Relaxed structures: SrLa4

In SrLa4, one Sr atom in 5 was replaced by Y, Eu or Ta. All runs used one cell of 25 atoms, in which the atoms and the lattice relaxed.

SrLa4 (I4/mmm), relaxed in PBEsol:
{"group": "I4/mmm", "cell": {"a": 3.681, "c": 27.036}, "sites": [["La", "4e", 0, 0, 0.2032], ["La", "4e", 0, 0, 0.3879], ["Sr", "2a", 0, 0, 0]]}

SrLa4 (I4/mmm), relaxed in r2SCAN:
{"group": "I4/mmm", "cell": {"a": 3.798, "c": 27.976}, "sites": [["La", "4e", 0, 0, 0.2016], ["La", "4e", 0, 0, 0.3878], ["Sr", "2a", 0, 0, 0]]}

SrLa4 (I4/mmm), relaxed in HSEsol:
{"group": "I4/mmm", "cell": {"a": 3.784, "c": 27.602}, "sites": [["La", "4e", 0, 0, 0.2014], ["La", "4e", 0, 0, 0.3888], ["Sr", "2a", 0, 0, 0]]}

SrLa4 (I4/mmm), relaxed in HSE06:
{"group": "I4/mmm", "cell": {"a": 3.864, "c": 27.941}, "sites": [["La", "4e", 0, 0, 0.2011], ["La", "4e", 0, 0, 0.3888], ["Sr", "2a", 0, 0, 0]]}

Y substituting for Sr in SrLa4 (I4/mmm), 1 in 5, relaxed in PBEsol:
{"group": "I4/m", "cell": {"a": 8.215, "c": 26.569}, "sites": [["La", "4e", 0, 0, 0.2052], ["La", "4e", 0, 0, 0.3878], ["La", "16i", 0.0972, 0.2917, 0.1087], ["La", "16i", 0.0993, 0.3022, 0.2985], ["Sr", "8h", 0.1077, 0.3015, 0.5], ["Y", "2a", 0, 0, 0]]}

Y substituting for Sr in SrLa4 (I4/mmm), 1 in 5, relaxed in r2SCAN:
{"group": "I4/m", "cell": {"a": 8.474, "c": 27.477}, "sites": [["La", "4e", 0, 0, 0.2045], ["La", "4e", 0, 0, 0.3874], ["La", "16i", 0.0976, 0.2906, 0.1086], ["La", "16i", 0.0986, 0.3029, 0.3003], ["Sr", "8h", 0.109, 0.3016, 0.5], ["Y", "2a", 0, 0, 0]]}

Y substituting for Sr in SrLa4 (I4/mmm), 1 in 5, relaxed in HSEsol:
{"group": "I4/m", "cell": {"a": 8.446, "c": 27.093}, "sites": [["La", "4e", 0, 0, 0.2034], ["La", "4e", 0, 0, 0.3887], ["La", "16i", 0.0983, 0.2921, 0.1079], ["La", "16i", 0.0998, 0.3026, 0.3004], ["Sr", "8h", 0.1074, 0.3018, 0.5], ["Y", "2a", 0, 0, 0]]}

Y substituting for Sr in SrLa4 (I4/mmm), 1 in 5, relaxed in HSE06:
{"group": "I4/m", "cell": {"a": 8.612, "c": 27.494}, "sites": [["La", "4e", 0, 0, 0.2027], ["La", "4e", 0, 0, 0.3891], ["La", "16i", 0.0984, 0.2925, 0.1078], ["La", "16i", 0.1003, 0.3023, 0.3006], ["Sr", "8h", 0.1077, 0.302, 0.5], ["Y", "2a", 0, 0, 0]]}

Eu substituting for Sr in SrLa4 (I4/mmm), 1 in 5, spin-polarized, relaxed in PBEsol:
{"group": "I4/m", "cell": {"a": 8.216, "c": 26.816}, "sites": [["Eu", "2a", 0, 0, 0], ["La", "4e", 0, 0, 0.2039], ["La", "4e", 0, 0, 0.3881], ["La", "16i", 0.0986, 0.2966, 0.1105], ["La", "16i", 0.1001, 0.301, 0.2976], ["Sr", "8h", 0.1066, 0.3011, 0.5]]}

Eu substituting for Sr in SrLa4 (I4/mmm), 1 in 5, spin-polarized, relaxed in r2SCAN (doubtful: the cells may be in different spin or electronic states, so their differences needn't come from the stated change):
{"group": "I4/m", "cell": {"a": 8.564, "c": 27.886}, "sites": [["Eu", "2a", 0, 0, 0], ["La", "4e", 0, 0, 0.2035], ["La", "4e", 0, 0, 0.388], ["La", "16i", 0.098, 0.2967, 0.1106], ["La", "16i", 0.0995, 0.3008, 0.2977], ["Sr", "8h", 0.114, 0.3024, 0.5]]}

Eu substituting for Sr in SrLa4 (I4/mmm), 1 in 5, spin-polarized, relaxed in HSEsol (doubtful):
{"group": "I4/m", "cell": {"a": 8.472, "c": 27.44}, "sites": [["Eu", "2a", 0, 0, 0], ["La", "4e", 0, 0, 0.2021], ["La", "4e", 0, 0, 0.3887], ["La", "16i", 0.0994, 0.2984, 0.1109], ["La", "16i", 0.1003, 0.3009, 0.2986], ["Sr", "8h", 0.1048, 0.3007, 0.5]]}

Eu substituting for Sr in SrLa4 (I4/mmm), 1 in 5, spin-polarized, relaxed in HSE06 (doubtful):
{"group": "I4/m", "cell": {"a": 8.668, "c": 27.899}, "sites": [["Eu", "2a", 0, 0, 0], ["La", "4e", 0, 0, 0.2029], ["La", "4e", 0, 0, 0.3885], ["La", "16i", 0.0989, 0.2985, 0.1111], ["La", "16i", 0.0999, 0.3005, 0.2979], ["Sr", "8h", 0.108, 0.3013, 0.5]]}

Ta substituting for Sr in SrLa4 (I4/mmm), 1 in 5, relaxed in PBEsol:
{"group": "I4/m", "cell": {"a": 8.219, "c": 25.6}, "sites": [["La", "4e", 0, 0, 0.2082], ["La", "4e", 0, 0, 0.3875], ["La", "16i", 0.0884, 0.2728, 0.1007], ["La", "16i", 0.1006, 0.3061, 0.302], ["Sr", "8h", 0.1175, 0.302, 0.5], ["Ta", "2a", 0, 0, 0]]}

Ta substituting for Sr in SrLa4 (I4/mmm), 1 in 5, relaxed in r2SCAN:
{"group": "I4/m", "cell": {"a": 8.533, "c": 25.915}, "sites": [["La", "4e", 0, 0, 0.2104], ["La", "4e", 0, 0, 0.3849], ["La", "16i", 0.085, 0.2655, 0.099], ["La", "16i", 0.101, 0.3101, 0.3034], ["Sr", "8h", 0.1146, 0.2995, 0.5], ["Ta", "2a", 0, 0, 0]]}

Ta substituting for Sr in SrLa4 (I4/mmm), 1 in 5, relaxed in HSEsol:
{"group": "I4/m", "cell": {"a": 8.411, "c": 26.038}, "sites": [["La", "4e", 0, 0, 0.2085], ["La", "4e", 0, 0, 0.3862], ["La", "16i", 0.088, 0.2687, 0.0987], ["La", "16i", 0.101, 0.3082, 0.3032], ["Sr", "8h", 0.1146, 0.3006, 0.5], ["Ta", "2a", 0, 0, 0]]}

Ta substituting for Sr in SrLa4 (I4/mmm), 1 in 5, relaxed in HSE06:
{"group": "I4/m", "cell": {"a": 8.575, "c": 26.46}, "sites": [["La", "4e", 0, 0, 0.2069], ["La", "4e", 0, 0, 0.3877], ["La", "16i", 0.0895, 0.2707, 0.0986], ["La", "16i", 0.1011, 0.307, 0.3032], ["Sr", "8h", 0.1155, 0.3014, 0.5], ["Ta", "2a", 0, 0, 0]]}
